Relaxed surfaces of SbTe2Cs7 (P21/m)

Miller indices refer to the conventional cell with roughly a = 10.8 Å, b = 6.3 Å, c = 15.7 Å, beta = 90.3°. A slab's termination, or an adsorbate's site, needn't be the most stable one. Unless it was free, the lattice is the bulk crystal's, which may come from another functional.

A (001) slab (14 Cs, 2 Sb and 4 Te atoms), relaxed in r2SCAN+rVV10 with the first 6 atoms held:
20
Lattice="6.3181 0 0 0 10.8359 0 0 0 30.3129" pbc="T T F"
Cs 4.739 8.216 14.303
Cs 1.58 2.537 14.38
Te 4.739 0.9 15.643
Te 1.58 6.247 15.629
Cs 1.58 9.903 16.932
Cs 4.739 4.493 16.993
Cs 1.58 6.305 8.269
Cs 4.739 3.83 8.582
Cs 1.58 10.295 9.052
Sb 4.739 7.825 10.069
Sb 1.58 3.008 10.58
Cs 4.739 0.595 11.626
Cs 1.58 6.868 11.944
Cs 4.739 4.545 12.446
Cs 4.739 0.856 19.469
Cs 1.58 6.262 19.477
Te 4.739 4.472 20.82
Te 1.58 9.886 20.778
Cs 1.58 2.664 22.038
Cs 4.739 8.097 22.029

A (001) slab (14 Cs, 2 Sb and 4 Te atoms), relaxed in r2SCAN+rVV10:
20
Lattice="6.3181 0 0 0 10.8359 0 0 0 29.6071" pbc="T T F"
Cs 1.58 6.352 8.118
Cs 4.739 0.901 8.297
Te 4.739 4.581 9.462
Te 1.58 9.914 9.54
Cs 4.739 8.263 10.829
Cs 1.58 2.632 10.862
Cs 1.58 6.334 12.662
Cs 4.739 4.032 13.191
Cs 1.58 10.212 13.576
Sb 4.739 7.834 14.63
Sb 1.58 3.002 14.977
Cs 4.739 0.624 16.031
Cs 1.58 6.804 16.416
Cs 4.739 4.502 16.945
Cs 4.739 8.204 18.745
Cs 1.58 2.573 18.778
Te 4.739 0.922 20.067
Te 1.58 6.255 20.145
Cs 1.58 9.935 21.311
Cs 4.739 4.484 21.489

A (101) slab (28 Cs, 4 Sb and 8 Te atoms), relaxed in r2SCAN+rVV10:
40
Lattice="6.3181 0 0 0 19.0932 0 0 0 34.3483" pbc="T T F"
Cs 1.58 17.273 8.185
Te 4.739 0.496 9.205
Cs 1.58 2.579 9.454
Cs 4.739 12.225 9.542
Sb 1.58 14.32 10.913
Cs 4.739 16.348 10.89
Cs 1.58 7.222 11.242
Te 4.739 9.161 12.066
Cs 1.58 18.276 12.177
Cs 4.739 1.801 12.818
Cs 1.58 11.069 12.802
Te 1.58 3.878 13.139
Cs 4.739 13.601 13.413
Cs 4.739 5.903 14.068
Sb 4.739 17.531 14.7
Cs 1.58 15.522 14.809
Cs 4.739 10.069 15.792
Cs 1.58 0.64 15.9
Te 1.58 12.202 16.528
Cs 1.58 4.684 16.894
Cs 4.739 14.41 17.454
Te 4.739 6.891 17.821
Cs 4.739 18.454 18.448
Cs 1.58 9.024 18.556
Cs 4.739 3.571 19.539
Sb 1.58 1.562 19.649
Cs 1.58 13.19 20.28
Cs 1.58 5.492 20.936
Te 4.739 15.215 21.209
Cs 4.739 8.025 21.546
Cs 1.58 17.292 21.531
Cs 4.739 0.817 22.171
Te 1.58 9.932 22.283
Cs 4.739 11.871 23.106
Sb 4.739 4.773 23.435
Cs 1.58 2.745 23.458
Cs 1.58 6.868 24.806
Cs 4.739 16.514 24.894
Te 1.58 18.597 25.143
Cs 4.739 1.82 26.163

A (102) slab (28 Cs, 4 Sb and 8 Te atoms), relaxed in r2SCAN+rVV10 with the first 20 atoms held:
40
Lattice="6.3181 0 0 0 26.804 0 0 0 26.8652" pbc="T T F"
Cs 4.739 20.403 11.519
Sb 4.739 24.498 11.515
Cs 1.58 4.419 11.781
Cs 1.58 9.012 11.774
Cs 1.58 17.732 11.828
Te 4.739 6.792 11.855
Cs 1.58 13.425 11.871
Te 4.739 15.665 11.896
Cs 1.58 0.211 12.071
Cs 1.58 22.629 12.341
Cs 4.739 4.175 14.524
Cs 4.739 26.593 14.794
Cs 4.739 9.072 15.038
Te 1.58 11.139 14.97
Cs 4.739 13.379 14.994
Te 1.58 20.012 15.01
Cs 4.739 17.792 15.091
Cs 4.739 22.385 15.085
Cs 1.58 6.401 15.346
Sb 1.58 2.306 15.35
Cs 4.739 22.042 7.849
Cs 4.739 17.885 8.426
Cs 4.739 0.315 8.737
Cs 4.739 4.417 8.7
Cs 4.739 9.164 8.722
Te 1.58 2.285 8.794
Te 1.58 11.259 8.809
Cs 4.739 13.379 8.751
Sb 1.58 20.3 9.081
Cs 1.58 24.329 9.079
Cs 4.739 2.475 17.786
Sb 4.739 6.504 17.785
Cs 1.58 13.425 18.114
Te 4.739 15.545 18.056
Cs 1.58 17.64 18.144
Te 4.739 24.519 18.071
Cs 1.58 26.489 18.129
Cs 1.58 22.387 18.166
Cs 1.58 8.919 18.44
Cs 1.58 4.762 19.016

A (102) slab (28 Cs, 4 Sb and 8 Te atoms), relaxed in r2SCAN+rVV10 with the first 20 atoms held:
40
Lattice="6.3181 0 0 0 26.804 0 0 0 32.365" pbc="T T F"
Cs 4.739 20.403 14.269
Sb 4.739 24.498 14.265
Cs 1.58 4.419 14.53
Cs 1.58 9.012 14.524
Te 4.739 6.792 14.605
Cs 1.58 13.425 14.621
Te 4.739 15.665 14.646
Cs 1.58 17.732 14.578
Cs 1.58 0.211 14.821
Cs 1.58 22.629 15.091
Cs 4.739 4.175 17.274
Cs 4.739 26.593 17.544
Te 1.58 11.139 17.719
Cs 4.739 13.379 17.744
Cs 4.739 9.072 17.787
Cs 4.739 17.792 17.841
Te 1.58 20.012 17.76
Cs 4.739 22.385 17.834
Sb 1.58 2.306 18.1
Cs 1.58 6.401 18.096
Cs 1.58 0.248 8.159
Cs 1.58 22.419 8.186
Te 4.739 24.848 8.478
Cs 4.739 22.19 11.003
Cs 4.739 17.828 11.115
Te 1.58 2.399 11.38
Cs 4.739 4.57 11.404
Cs 4.739 0.332 11.535
Sb 1.58 20.232 11.735
Cs 1.58 24.468 11.728
Cs 4.739 2.336 20.637
Sb 4.739 6.572 20.63
Cs 1.58 26.472 20.83
Cs 1.58 22.234 20.961
Te 4.739 24.405 20.985
Cs 1.58 8.976 21.25
Cs 1.58 4.614 21.362
Te 1.58 1.956 23.887
Cs 4.739 4.385 24.179
Cs 4.739 26.556 24.206

A (001) slab (28 Cs, 4 Sb and 8 Te atoms), relaxed in r2SCAN+rVV10 with the first 22 atoms held:
40
Lattice="6.3181 0 0 0 10.8359 0 0 0 45.2747" pbc="T T F"
Sb 4.739 7.844 14.596
Sb 1.58 2.992 15.011
Cs 4.739 0.624 16.032
Cs 1.58 6.811 16.358
Cs 4.739 4.524 16.993
Cs 4.739 8.216 18.727
Cs 1.58 2.537 18.804
Te 4.739 0.9 20.067
Te 1.58 6.247 20.054
Cs 4.739 4.493 21.417
Cs 1.58 9.903 21.357
Cs 4.739 0.856 23.918
Cs 1.58 6.266 23.858
Te 4.739 4.512 25.221
Te 1.58 9.86 25.207
Cs 1.58 2.544 26.548
Cs 4.739 8.223 26.47
Cs 1.58 6.236 28.282
Cs 4.739 3.949 28.916
Cs 1.58 10.135 29.243
Sb 4.739 7.767 30.263
Sb 1.58 2.915 30.679
Cs 1.58 6.34 8.126
Cs 4.739 0.911 8.293
Te 4.739 4.577 9.485
Te 1.58 9.916 9.529
Cs 4.739 8.271 10.811
Cs 1.58 2.621 10.883
Cs 1.58 6.324 12.625
Cs 4.739 4.031 13.225
Cs 1.58 10.214 13.568
Cs 4.739 0.546 31.707
Cs 1.58 6.729 32.049
Cs 4.739 4.435 32.65
Cs 4.739 8.138 34.392
Cs 1.58 2.488 34.463
Te 4.739 0.844 35.746
Te 1.58 6.183 35.79
Cs 1.58 9.849 36.981
Cs 4.739 4.419 37.149

A (001) slab (28 Cs, 4 Sb and 8 Te atoms), relaxed in r2SCAN+rVV10 with the first 24 atoms held:
40
Lattice="6.3181 0 0 0 10.8359 0 0 0 45.9804" pbc="T T F"
Cs 4.739 8.216 14.303
Cs 1.58 2.537 14.38
Te 4.739 0.9 15.643
Te 1.58 6.247 15.629
Cs 1.58 9.903 16.932
Cs 4.739 4.493 16.993
Cs 1.58 6.266 19.433
Cs 4.739 0.856 19.493
Te 4.739 4.512 20.796
Te 1.58 9.86 20.783
Cs 4.739 8.223 22.046
Cs 1.58 2.544 22.123
Cs 1.58 6.236 23.858
Cs 4.739 3.949 24.492
Cs 1.58 10.135 24.818
Sb 4.739 7.767 25.839
Sb 1.58 2.915 26.254
Cs 4.739 0.548 27.275
Cs 1.58 6.734 27.601
Cs 4.739 4.447 28.235
Cs 1.58 2.46 30.047
Cs 4.739 8.139 29.97
Te 4.739 0.823 31.31
Te 1.58 6.171 31.297
Cs 1.58 6.305 8.269
Cs 4.739 3.83 8.582
Cs 1.58 10.295 9.052
Sb 4.739 7.825 10.069
Sb 1.58 3.008 10.58
Cs 4.739 0.595 11.626
Cs 1.58 6.868 11.944
Cs 4.739 4.545 12.446
Cs 1.58 9.827 32.6
Cs 4.739 4.417 32.66
Cs 4.739 0.779 35.136
Cs 1.58 6.186 35.144
Te 1.58 9.81 36.445
Te 4.739 4.396 36.488
Cs 1.58 2.588 37.705
Cs 4.739 8.02 37.697
